Relaxed structures from a DFT study of these cases:
- an O vacancy near the interface of amorphous HfO2 on amorphous In3GaZn2O8
- an O vacancy with added 2 H near the interface of amorphous HfO2 on amorphous In3GaZn2O8

They can include metastable forms and reference structures, such as a clean host or a free molecule. Learned potentials proposed many of the starting structures, and made any amorphous part.

A periodic cell (Ga10H2Hf40In30O159Zn20, charge +2), relaxed in r2SCAN:
261
Lattice="11 0 0 0 11 0 0 0 26.6804" pbc="T T T"
O 4.366 5.725 0.342
In 1.737 9.244 0.281
O 5.081 10.989 0.523
Ga 0.851 4.071 0.742
O 3.488 8.249 0.744
O 10.522 5.383 0.915
In 9.644 1.819 0.955
Zn 5.075 1.863 1.07
O 0.425 7.773 1.137
O 7.006 5.294 1.439
Zn 6.925 7.387 1.428
O 7.437 9.636 1.487
O 8.875 7.339 1.602
In 9.641 9.387 1.809
O 0.592 2.601 1.911
O 0.728 10.193 1.936
In 1.887 0.938 2.009
O 1.954 5.038 1.987
In 4.874 9.498 1.977
In 3.671 6.494 2.117
Zn 7.232 0.404 2.255
In 8.893 5.261 2.331
O 3.578 2.147 2.406
Ga 0.749 6.444 2.412
O 9.251 0.402 2.494
O 6.418 2.259 2.506
Zn 5.927 4.11 2.467
O 9.147 3.195 2.756
O 5.402 7.6 2.771
O 3.149 10.397 2.97
Zn 3.026 3.779 3.278
O 2.133 7.301 3.34
O 4.596 5.008 3.489
O 5.814 10.7 3.555
O 10.53 5.896 3.675
Zn 4.284 0.867 3.81
In 1.583 9.222 3.76
Zn 7.769 2.386 3.929
O 10.306 9.089 3.913
In 10.977 3.4 3.958
O 7.916 5.645 4.223
O 0.705 1.303 4.268
In 9.988 0.125 4.535
In 5.793 6.589 4.648
In 9.265 7.38 4.668
O 1.846 3.891 4.79
O 7.304 8.091 4.936
O 8.047 0.682 4.959
In 6.666 9.951 5.338
O 3.534 1.376 5.46
O 7.089 3.086 5.621
O 9.819 3.694 5.658
O 3.884 6.919 5.744
Ga 8.113 4.654 5.818
O 1.901 9.217 5.833
In 2.563 5.323 6.101
In 1.571 1.357 6.221
O 6.312 5.465 6.311
O 4.775 9.731 6.399
O 9.941 7.986 6.541
O 10.739 0.11 6.55
Ga 3.42 8.461 6.616
Zn 5.487 3.571 6.678
Ga 4.274 0.454 6.879
In 7.646 1.465 6.951
Zn 0.341 9.235 6.985
O 7.492 10.398 7.216
O 3.756 4.11 7.275
O 5.576 1.612 7.424
O 8.797 5.385 7.428
O 1.056 5.568 7.478
In 10.566 4.04 7.673
O 2.75 0.443 7.894
Ga 9.161 7.131 7.918
O 0.869 2.356 7.964
O 9.085 2.356 8.096
Zn 6.543 6.057 8.089
O 2.971 8.104 8.424
In 10.345 0.623 8.584
O 6.359 4.076 8.702
O 7.558 7.633 8.727
O 0.543 9.771 8.905
Zn 1.417 6.716 9
In 7.039 9.768 9.099
In 4.317 4.555 9.195
O 10.402 7.055 9.28
Zn 5.394 1.427 9.431
Zn 2.143 2.104 9.401
In 2.671 9.96 9.453
O 5.313 6.443 9.648
O 4.934 10.492 9.611
O 7.266 1.228 9.734
In 8.014 3.381 9.739
O 10.046 4.275 9.804
O 9.08 10.083 9.753
O 4.044 2.641 10.042
O 2.747 5.567 10.23
Ga 10.512 8.81 10.264
O 10.408 1.281 10.542
O 2.248 0.54 10.72
In 3.749 7.349 10.684
Ga 9.791 5.937 10.79
O 1.334 7.845 10.756
In 6.981 7.102 10.936
O 7.974 5.299 11.091
O 6.606 9.123 11.12
In 8.519 0.622 11.28
O 1.67 2.998 11.263
O 9.146 7.685 11.32
H 4.492 3.809 11.523
O 3.493 9.187 11.54
In 10.585 3.102 11.621
Ga 5.121 10.151 11.56
O 8.429 2.769 11.819
Zn 0.694 0.405 11.865
In 3.457 1.787 11.991
In 2.081 4.829 12.122
O 10.836 9.673 12.058
O 10.88 5.258 12.176
O 5.392 0.918 12.252
O 4.135 3.983 12.412
O 5.228 6.805 12.404
Zn 7.642 4.258 12.835
In 1.349 8.315 12.793
O 8.051 10.696 13.048
In 9.11 8.791 13.095
O 10.732 1.528 13.183
Ga 5.439 5.154 13.275
O 2.207 6.431 13.473
O 2.517 0.89 13.604
O 5.176 9.851 13.631
O 10.66 7.538 13.908
Zn 5.785 8.027 13.897
H 9.567 3.378 14.043
O 1.187 3.86 13.959
O 7.648 7.65 13.979
Hf 6.339 0.406 14.22
O 9.224 4.272 14.223
Hf 0.104 5.634 14.37
Zn 3.377 10.303 14.378
Zn 9.745 0.646 14.728
Hf 1.139 1.991 14.73
O 2.253 8.719 14.691
O 4.462 5.29 14.908
O 5.225 2.003 15.047
O 8.033 0.389 15.432
Hf 3.122 6.934 15.367
O 0.44 10.899 15.394
Zn 8.251 6.787 15.538
O 4.877 7.961 15.634
O 10.383 2.403 15.688
Hf 5.746 3.893 15.84
O 1.498 5.834 15.951
O 9.912 5.854 16.058
O 5.75 10.763 16.126
O 2.463 2.402 16.221
O 7.005 5.398 16.336
O 3.063 10.732 16.302
O 7.457 2.797 16.351
Hf 9.219 3.867 16.504
Hf 1.335 9.708 16.692
Hf 4.299 1.208 16.836
O 7.623 7.941 17.027
Hf 5.777 8.934 17.176
Hf 7.779 0.936 17.346
O 2.486 7.812 17.288
O 4.65 3.454 17.354
O 10.763 8.244 17.373
O 0.11 4.133 17.617
O 9.468 10.696 17.683
Hf 0.699 6.441 17.76
Hf 1.982 3.324 17.921
O 9.22 2.115 18.245
O 8.629 4.684 18.241
O 5.918 1.285 18.288
Hf 7.067 6.036 18.333
Hf 9.018 8.813 18.345
O 5.293 7.376 18.394
O 4.476 9.889 18.508
O 7.195 10.03 18.481
O 1.27 10.656 18.473
O 3.355 1.884 18.654
O 2.197 5.163 18.759
O 0.881 2.127 19.116
Hf 10.476 0.56 19.249
O 5.983 4.809 19.314
Hf 3.608 8.132 19.392
Hf 5.241 2.994 19.477
Hf 10.051 3.682 19.477
O 10.677 5.864 19.535
O 8.324 7.191 19.488
O 1.483 7.682 19.708
O 10.01 9.468 19.994
Hf 5.887 10.678 20.032
Hf 2.501 0.661 20.086
O 6.835 2.436 20.503
O 4.516 1.027 20.713
O 9.826 1.935 20.717
Hf 1.529 5.758 20.696
O 3.622 6.571 20.683
O 2.707 9.689 20.721
O 8.713 4.501 20.753
O 5.072 9.018 20.896
O 0.636 0.169 21.006
O 0.5 3.973 21.05
O 4.293 3.684 21.153
Hf 9.285 6.353 21.164
Hf 0.698 9.06 21.201
O 7.336 10.635 21.358
O 2.301 1.907 21.71
O 0.108 6.974 21.889
Hf 7.49 3.472 22.015
Hf 0.32 2.117 22.108
O 8.027 7.62 22.1
Hf 4.408 5.489 22.252
O 6.421 5.196 22.393
O 2.264 5.625 22.573
Hf 3.906 9.118 22.603
Hf 4.152 2.133 22.665
Hf 8.209 9.534 22.675
O 1.965 8.554 22.821
O 10.226 9.397 22.796
O 4.209 0.014 23.112
O 8.87 5.375 23.097
O 6.193 2.342 23.255
O 8.905 2.607 23.284
O 4.81 7.362 23.282
O 4.042 4.035 23.637
O 0.612 0.659 23.733
O 0.452 3.236 23.82
Hf 7.271 6.588 23.822
Hf 1.362 6.866 23.864
O 7.282 8.649 24.274
O 8.625 10.921 24.261
Hf 9.742 4.192 24.549
O 3.219 1.811 24.557
Hf 7.526 1.7 24.699
Hf 10.514 10.236 24.704
O 6.142 0.179 24.933
O 10.938 5.898 24.917
O 3.747 9.183 24.864
O 5.763 5.781 25.002
O 2.814 6.295 25.077
Hf 4.136 0.101 25.27
Hf 1.19 1.877 25.283
O 0.597 8.493 25.252
O 8.061 3.506 25.5
O 8.407 6.272 25.514
Hf 3.881 4.301 25.61
Hf 4.499 7.372 25.611
Hf 7.293 9.881 26.09
O 10.859 0.548 26.214
O 10.615 3.11 26.2
O 9.302 9.143 26.228
O 5.32 3.123 26.336
O 2.189 3.492 26.289
Zn 6.777 4.684 26.314
Hf 10.041 7.106 26.368
O 2.4 0.298 26.523
O 6.055 8.279 26.568
O 7.937 0.953 26.658

A periodic cell (Ga10H2Hf40In30O159Zn20, charge +2), relaxed in r2SCAN:
261
Lattice="11 0 0 0 11 0 0 0 26.6804" pbc="T T T"
O 4.354 5.721 0.346
In 1.732 9.242 0.298
O 5.078 10.978 0.525
O 3.486 8.245 0.74
Ga 0.842 4.065 0.753
O 10.51 5.371 0.911
In 9.63 1.815 0.962
Zn 5.064 1.849 1.089
O 0.415 7.761 1.136
O 6.997 5.278 1.435
Zn 6.909 7.372 1.442
O 7.431 9.637 1.494
O 8.861 7.324 1.587
In 9.631 9.371 1.812
O 0.572 2.598 1.915
O 0.714 10.185 1.94
In 1.864 0.939 2.046
O 1.94 5.024 2.007
In 4.858 9.491 1.987
In 3.661 6.481 2.125
Zn 7.228 0.386 2.315
In 8.881 5.25 2.335
O 3.563 2.146 2.42
Ga 0.74 6.438 2.422
O 9.244 0.388 2.487
O 6.412 2.244 2.516
Zn 5.921 4.097 2.475
O 9.135 3.185 2.76
O 5.389 7.59 2.773
O 3.133 10.391 2.974
Zn 3.021 3.773 3.325
O 2.126 7.31 3.321
O 4.591 5 3.489
O 5.793 10.681 3.568
O 10.515 5.883 3.675
Zn 4.274 0.862 3.819
In 1.566 9.217 3.769
O 10.284 9.07 3.912
Zn 7.752 2.411 3.953
In 10.974 3.406 3.974
O 0.696 1.285 4.246
O 7.893 5.626 4.227
In 9.966 0.117 4.523
In 5.764 6.573 4.668
In 9.242 7.361 4.681
O 1.846 3.875 4.84
O 8.02 0.67 4.939
O 7.281 8.076 4.922
In 6.646 9.93 5.356
O 3.505 1.371 5.459
O 7.042 3.083 5.646
O 9.778 3.654 5.65
Ga 8.073 4.644 5.833
O 3.857 6.893 5.754
O 1.874 9.197 5.836
In 1.54 1.326 6.212
In 2.598 5.254 6.219
O 6.298 5.463 6.338
O 4.75 9.71 6.386
O 10.7 0.099 6.527
O 9.893 7.979 6.551
Ga 3.395 8.439 6.621
Zn 5.474 3.574 6.827
Ga 4.241 0.431 6.867
In 7.635 1.448 6.928
Zn 0.302 9.222 6.971
O 7.488 10.38 7.226
O 5.57 1.563 7.401
O 8.787 5.362 7.424
O 3.788 4.172 7.484
O 0.997 5.564 7.462
In 10.536 4.023 7.666
O 2.709 0.388 7.864
O 0.827 2.327 7.943
Ga 9.125 7.104 7.927
O 9.05 2.338 8.102
Zn 6.447 6.044 8.123
O 2.956 8.103 8.433
In 10.309 0.616 8.574
O 7.527 7.608 8.743
O 6.34 4.053 8.771
O 0.496 9.785 8.874
Zn 1.387 6.701 8.991
In 7.034 9.735 9.112
O 10.379 7.045 9.281
Zn 5.401 1.333 9.388
Zn 2.107 2.052 9.367
In 4.338 4.458 9.51
In 2.606 9.952 9.465
O 4.915 10.408 9.616
O 5.315 6.413 9.704
O 7.254 1.193 9.769
In 7.997 3.349 9.767
O 10.008 4.272 9.798
O 9.061 10.073 9.769
O 3.979 2.458 9.89
O 2.675 5.644 10.205
Ga 10.5 8.816 10.264
O 10.393 1.279 10.537
In 3.745 7.376 10.644
O 1.29 7.955 10.721
O 2.268 0.53 10.751
Ga 9.771 5.937 10.789
In 6.97 7.1 10.975
O 7.968 5.296 11.134
O 1.65 3.026 11.209
O 6.611 9.132 11.164
In 8.526 0.598 11.301
O 9.139 7.689 11.325
In 10.591 3.119 11.578
O 3.473 9.165 11.602
Ga 5.093 10.14 11.56
Zn 0.713 0.442 11.85
O 8.438 2.75 11.846
In 3.547 1.957 11.927
O 4.112 4.061 12.132
In 2.129 4.842 12.108
O 10.801 9.729 12.071
O 10.891 5.282 12.16
O 5.414 0.902 12.272
O 5.215 6.804 12.403
Zn 7.609 4.241 12.847
In 1.364 8.393 12.761
Ga 5.324 5.05 13.103
In 9.108 8.786 13.095
O 8.066 10.694 13.106
O 10.78 1.578 13.185
O 2.16 6.488 13.459
O 2.621 1.008 13.577
O 5.171 9.838 13.661
O 10.681 7.603 13.897
Zn 5.76 7.991 13.884
H 9.608 3.383 13.953
O 1.238 3.921 13.964
O 7.635 7.662 13.982
Hf 6.334 0.402 14.157
O 9.272 4.262 14.202
Hf 0.125 5.701 14.305
Zn 3.367 10.372 14.324
Zn 9.823 0.671 14.718
Hf 1.219 2.059 14.68
O 2.267 8.773 14.687
O 4.358 5.295 14.827
O 5.292 2.029 15.089
Hf 3.103 6.968 15.326
O 8.054 0.742 15.377
O 0.491 10.912 15.37
H 7.683 2.3 15.509
Zn 8.17 6.764 15.538
O 4.88 7.944 15.649
O 10.483 2.42 15.716
Hf 5.611 4.028 15.79
O 1.481 5.903 15.95
O 9.885 5.893 15.983
O 5.886 10.767 16.146
O 2.519 2.418 16.217
O 7.511 2.982 16.201
O 3.139 10.742 16.288
O 6.809 5.509 16.38
Hf 9.404 3.945 16.459
Hf 1.391 9.732 16.664
Hf 4.353 1.226 16.833
O 7.64 7.978 17.022
Hf 5.78 8.926 17.164
O 2.528 7.838 17.302
Hf 7.797 0.839 17.392
O 4.642 3.505 17.371
O 10.808 8.254 17.375
O 0.153 4.171 17.623
O 9.489 10.662 17.629
Hf 0.788 6.494 17.802
Hf 2.029 3.324 17.921
O 9.182 2.072 18.249
O 8.617 4.659 18.163
O 5.966 1.334 18.273
Hf 9.059 8.778 18.336
Hf 7.052 6.03 18.363
O 5.327 7.393 18.433
O 4.512 9.904 18.514
O 7.235 10.052 18.512
O 1.297 10.671 18.454
O 3.384 1.883 18.653
O 2.238 5.159 18.777
O 0.886 2.135 19.085
Hf 10.498 0.551 19.227
O 5.992 4.819 19.378
Hf 3.634 8.141 19.41
Hf 5.251 3.003 19.5
Hf 10.047 3.675 19.463
O 10.689 5.865 19.528
O 8.348 7.183 19.483
O 1.499 7.672 19.699
O 10.032 9.481 19.974
Hf 2.515 0.662 20.085
Hf 5.9 10.678 20.058
O 6.837 2.432 20.522
O 4.527 1.029 20.715
O 9.845 1.93 20.694
O 8.695 4.498 20.706
Hf 1.537 5.745 20.709
O 3.628 6.584 20.703
O 2.715 9.69 20.718
O 5.084 9.025 20.911
O 0.645 0.169 20.99
O 0.486 3.972 21.043
O 4.282 3.684 21.162
Hf 9.299 6.336 21.165
Hf 0.705 9.061 21.206
O 7.343 10.634 21.383
O 2.301 1.907 21.706
O 0.119 6.971 21.883
Hf 7.505 3.477 22.027
Hf 0.318 2.109 22.113
O 8.042 7.603 22.099
Hf 4.411 5.488 22.266
O 6.42 5.188 22.403
O 2.263 5.615 22.581
Hf 3.912 9.114 22.623
Hf 4.153 2.134 22.678
Hf 8.218 9.517 22.684
O 1.97 8.552 22.819
O 10.239 9.391 22.787
O 4.203 0.017 23.115
O 8.871 5.338 23.07
O 6.198 2.34 23.25
O 8.923 2.589 23.272
O 4.82 7.357 23.288
O 4.046 4.032 23.647
O 0.613 0.654 23.731
O 0.457 3.231 23.82
Hf 7.271 6.575 23.826
Hf 1.364 6.865 23.873
O 7.286 8.633 24.276
O 8.633 10.905 24.255
O 3.22 1.811 24.565
Hf 9.745 4.185 24.553
Hf 7.535 1.68 24.688
Hf 10.519 10.228 24.71
O 6.142 0.17 24.93
O 10.94 5.891 24.912
O 3.758 9.178 24.859
O 5.765 5.776 25.011
O 2.816 6.293 25.075
Hf 4.134 0.098 25.281
Hf 1.188 1.869 25.291
O 0.602 8.487 25.253
O 8.047 3.497 25.473
O 8.421 6.242 25.492
Hf 3.871 4.293 25.622
Hf 4.503 7.366 25.623
Hf 7.291 9.879 26.102
O 10.856 0.537 26.213
O 10.605 3.098 26.198
O 9.298 9.132 26.226
O 2.175 3.49 26.292
Zn 6.767 4.655 26.316
O 5.303 3.117 26.356
Hf 10.037 7.096 26.37
O 2.395 0.293 26.523
O 7.944 0.947 26.64
O 6.061 8.268 26.57

A periodic cell (Ga10H2Hf40In30O159Zn20, charge +4), relaxed in HSE06:
261
Lattice="11 0 0 0 11 0 0 0 26.6804" pbc="T T T"
O 4.319 5.795 0.344
In 1.713 9.279 0.287
O 5.065 0.035 0.537
O 3.461 8.298 0.742
Ga 0.82 4.103 0.761
O 10.51 5.424 0.919
In 9.633 1.845 0.952
Zn 5.049 1.907 1.076
O 0.395 7.816 1.141
O 6.997 5.327 1.429
Zn 6.901 7.421 1.432
O 7.45 9.663 1.468
O 8.856 7.363 1.589
In 9.62 9.408 1.804
O 0.568 2.622 1.904
O 0.702 10.235 1.931
In 1.876 0.976 1.975
O 1.922 5.056 2.019
In 4.844 9.523 1.967
In 3.652 6.526 2.133
Zn 7.212 0.429 2.225
In 8.872 5.286 2.317
O 3.539 2.196 2.385
Zn 5.91 4.134 2.434
Ga 0.722 6.473 2.405
O 9.236 0.426 2.472
O 6.387 2.278 2.526
O 9.137 3.229 2.744
O 5.376 7.633 2.779
O 3.13 10.443 2.935
Zn 3.003 3.814 3.307
O 2.109 7.348 3.296
O 4.586 5.032 3.466
O 5.81 10.704 3.524
Zn 4.303 0.913 3.736
O 10.504 5.915 3.667
In 1.567 9.258 3.69
Zn 7.761 2.408 3.92
In 10.964 3.443 3.941
O 10.279 9.1 3.909
O 0.672 1.35 4.24
O 7.898 5.637 4.222
In 9.988 0.149 4.476
In 5.789 6.56 4.634
In 9.254 7.381 4.664
O 8.044 0.655 4.926
O 1.831 3.878 4.852
O 7.295 8.062 4.937
In 6.684 9.929 5.278
O 3.54 1.472 5.378
O 7.062 3.063 5.632
O 9.763 3.639 5.622
O 3.863 6.863 5.708
O 1.913 9.226 5.744
Ga 8.066 4.637 5.803
In 1.574 1.428 6.13
In 2.609 5.245 6.209
O 4.763 9.778 6.242
O 6.292 5.445 6.315
Ga 3.452 8.473 6.443
O 10.749 0.089 6.477
O 9.92 7.927 6.565
Ga 4.292 0.497 6.722
Zn 5.479 3.557 6.764
Zn 0.334 9.202 6.847
In 7.651 1.41 6.875
O 7.469 10.349 7.205
O 5.61 1.554 7.392
O 8.775 5.329 7.423
O 0.953 5.47 7.415
O 3.802 4.16 7.468
In 10.487 3.936 7.606
O 2.795 0.533 7.779
O 0.837 2.3 7.921
Ga 9.106 7.07 7.916
O 9.053 2.253 8.092
Zn 6.498 5.937 8.125
O 3.139 8.234 8.277
In 10.38 0.574 8.483
O 7.503 7.529 8.747
O 6.376 3.979 8.751
O 0.655 9.77 8.767
Zn 1.18 6.293 9.078
In 7.099 9.659 9.082
In 2.774 10.066 9.245
Zn 2.194 2.037 9.31
Zn 5.456 1.235 9.353
O 10.277 7.011 9.37
In 4.4 4.36 9.475
O 4.952 10.337 9.629
O 9.176 9.881 9.723
O 7.314 1.042 9.78
In 7.998 3.203 9.752
O 10.035 4.182 9.773
O 5.3 6.313 9.786
O 4.068 2.396 9.928
O 2.687 5.449 10.134
In 3.589 7.377 10.144
Ga 10.738 8.785 10.081
O 10.455 1.095 10.471
O 1.411 7.706 10.532
O 2.416 0.409 10.744
Ga 9.694 5.795 10.792
In 6.932 7.006 10.96
O 1.687 2.875 11.15
O 7.884 5.068 11.066
O 6.688 9.089 11.141
In 8.599 0.388 11.249
In 10.639 2.917 11.494
O 8.941 7.342 11.565
O 3.63 8.868 11.588
Ga 5.143 10.028 11.571
Zn 0.814 0.293 11.756
O 8.518 2.56 11.811
In 3.633 1.874 11.929
O 0.077 9.473 11.887
In 2.034 4.697 12.022
O 4.11 3.99 12.244
O 10.835 5.085 12.15
O 5.476 0.826 12.278
In 1.696 8.178 12.574
Zn 8.218 4.21 12.751
O 5.873 6.567 12.797
In 9.455 8.662 13.01
O 10.89 1.409 13.1
O 8.475 10.516 13.111
Ga 4.508 5.458 13.206
O 2.796 6.367 13.208
H 7.765 6.958 13.536
O 2.709 0.961 13.591
O 10.969 7.362 13.725
O 5.253 9.83 13.676
O 1.203 3.823 13.923
Zn 5.848 8.049 14.04
O 7.869 7.699 14.153
Hf 6.272 0.499 14.274
O 9.036 4.611 14.373
Hf 10.993 5.478 14.36
Zn 3.415 10.286 14.383
Zn 9.718 0.447 14.501
O 2.325 8.684 14.522
Hf 1.248 1.877 14.628
H 9.886 2.856 14.58
O 4.423 5.308 15.041
O 5.187 2.068 15.099
O 7.992 0.602 15.345
O 10.245 2.529 15.417
Hf 3.082 7.048 15.444
O 0.424 10.981 15.398
O 4.883 7.985 15.72
O 1.484 5.842 15.812
Zn 8.313 6.789 15.791
Hf 5.633 3.948 15.975
O 5.731 10.819 16.148
O 2.385 2.344 16.24
O 9.998 5.949 16.184
O 3.03 10.695 16.291
O 7.361 2.884 16.404
O 6.953 5.452 16.41
Hf 9.079 3.972 16.561
Hf 1.261 9.766 16.784
Hf 4.22 1.196 16.901
O 7.581 8.023 17.086
O 2.329 7.887 17.186
Hf 7.742 1.004 17.318
Hf 5.741 9.017 17.256
O 4.477 3.498 17.415
O 10.695 8.316 17.388
O 0.074 4.119 17.541
Hf 0.596 6.425 17.638
O 9.416 10.775 17.69
Hf 1.968 3.364 17.909
O 9.208 2.223 18.138
O 5.883 1.353 18.289
O 8.614 4.815 18.258
Hf 7 6.129 18.416
Hf 8.986 8.896 18.413
O 5.268 7.47 18.47
O 4.441 9.99 18.537
O 7.156 10.114 18.508
O 1.225 10.73 18.496
O 3.303 1.889 18.676
O 2.118 5.238 18.681
O 0.853 2.206 19.126
Hf 10.439 0.647 19.266
O 5.935 4.823 19.273
Hf 5.189 3.023 19.532
Hf 10.053 3.764 19.472
O 10.671 5.944 19.484
O 8.292 7.27 19.533
Hf 3.631 8.245 19.555
O 1.534 7.813 19.785
O 9.993 9.574 20.009
Hf 5.868 10.784 20.079
Hf 2.453 0.759 20.167
O 6.799 2.473 20.519
O 4.479 1.113 20.747
O 9.781 2.027 20.674
O 8.672 4.561 20.717
Hf 1.518 5.856 20.655
O 3.628 6.583 20.668
O 2.683 9.815 20.805
O 5.026 9.103 20.935
O 0.58 0.265 21.018
O 0.449 4.066 21.037
O 4.269 3.746 21.184
Hf 9.275 6.392 21.185
Hf 0.678 9.14 21.244
O 7.31 10.669 21.38
O 2.253 1.999 21.762
O 0.093 7.042 21.862
Hf 7.481 3.532 22.024
Hf 0.253 2.204 22.133
O 8.03 7.653 22.124
Hf 4.375 5.555 22.298
O 6.394 5.25 22.397
O 2.233 5.694 22.541
Hf 4.128 2.213 22.713
Hf 3.869 9.206 22.69
Hf 8.19 9.568 22.698
O 10.205 9.438 22.81
O 1.939 8.617 22.851
O 8.845 5.39 23.07
O 4.185 0.104 23.151
O 6.184 2.403 23.259
O 8.912 2.65 23.264
O 4.771 7.43 23.284
O 0.563 0.733 23.73
O 4.015 4.096 23.663
O 0.428 3.309 23.831
Hf 7.258 6.62 23.832
Hf 1.341 6.909 23.863
O 7.265 8.678 24.283
O 8.611 10.95 24.263
O 3.202 1.881 24.6
Hf 9.711 4.256 24.572
Hf 7.523 1.729 24.688
Hf 10.504 10.282 24.718
O 6.13 0.231 24.944
O 10.921 5.953 24.914
O 3.742 9.251 24.873
O 5.739 5.849 25.008
O 2.802 6.344 25.056
Hf 4.123 0.17 25.305
Hf 1.159 1.938 25.281
O 0.59 8.542 25.261
O 8.017 3.544 25.463
O 8.418 6.266 25.49
Hf 3.831 4.364 25.636
Hf 4.478 7.426 25.63
Hf 7.286 9.92 26.09
O 10.848 0.595 26.212
O 10.573 3.151 26.203
O 9.293 9.175 26.216
O 2.14 3.551 26.291
Zn 6.744 4.713 26.305
O 5.268 3.211 26.386
Hf 10.025 7.149 26.375
O 2.373 0.33 26.527
O 7.932 0.998 26.647
O 6.032 8.333 26.575
